Relaxed surfaces of Cu5Sn4 (P1)

Miller indices refer to the conventional cell with roughly a = 6.6 Å, b = 8.5 Å, c = 8.9 Å, alpha = 90.0°, beta = 89.5°, gamma = 108.6°. A slab's termination, or an adsorbate's site, needn't be the most stable one. Unless it was free, the lattice is the bulk crystal's, which may come from another functional.

A (01-1) slab with CO added as an adsorbate (CCu30OSn24), relaxed in r2SCAN with the first 28 atoms held:
56
Lattice="6.6346 0 0 2.6119 12.0158 0 0 0 26.1184" pbc="T T F"
Cu 3.78 7.805 6.169
Sn 6.117 8.688 6.914
Sn 2.508 9.891 6.937
Sn 2.117 0.657 7.046
Sn 7.227 4.73 7.266
Sn 4.058 5.526 7.401
Cu 2.811 3.231 7.538
Cu 1.666 7.219 7.453
Cu 6.913 11.213 7.517
Sn 5.095 1.901 7.589
Cu 3.931 8.011 8.562
Cu 9.157 11.943 8.598
Cu 4.752 10.505 8.69
Cu 0.867 2.385 8.811
Cu 6.182 6.642 8.886
Sn 1.937 7.336 10.034
Sn 3.264 3.288 10.096
Sn 7 11.244 10.11
Cu 2.819 9.905 10.225
Cu 5.577 1.761 10.35
Cu 4.248 5.872 10.301
Sn 6.535 4.258 10.444
Sn 1.368 0.379 10.726
Sn 5.168 8.687 10.654
Cu 6.554 6.628 11.519
Cu 2.204 5.3 11.754
Cu 7.589 9.182 11.763
Cu 3.678 1.117 11.856
Sn 6.087 2.018 12.933
Sn 3.16 9.96 12.952
Sn 4.571 5.96 13.077
Sn 2.477 3.039 13.193
Cu 6.92 4.635 13.299
Cu 5.506 8.549 13.321
Sn 6.698 10.981 13.495
Cu 1.709 0.484 13.554
Sn 7.847 7.352 13.715
Cu 2.562 5.301 14.547
Cu 4.119 1.367 14.6
Cu 4.883 3.837 14.731
Cu 3.658 7.837 14.891
Cu 8.947 11.756 14.878
Cu 4.575 10.32 15.103
Cu 6.722 2.129 15.591
Cu 2.577 3.153 15.836
Sn 6.016 8.368 16.146
Cu 6.82 11.161 16.13
Sn 7.018 4.719 16.182
Cu 1.683 7.006 16.274
Sn 2.046 0.597 16.471
Sn 2.308 9.55 16.589
Sn 3.993 5.57 16.822
Sn 4.574 2.2 17.221
Cu 6.223 0.124 17.37
C 9.139 11.973 19.17
O 2.673 11.875 20.291
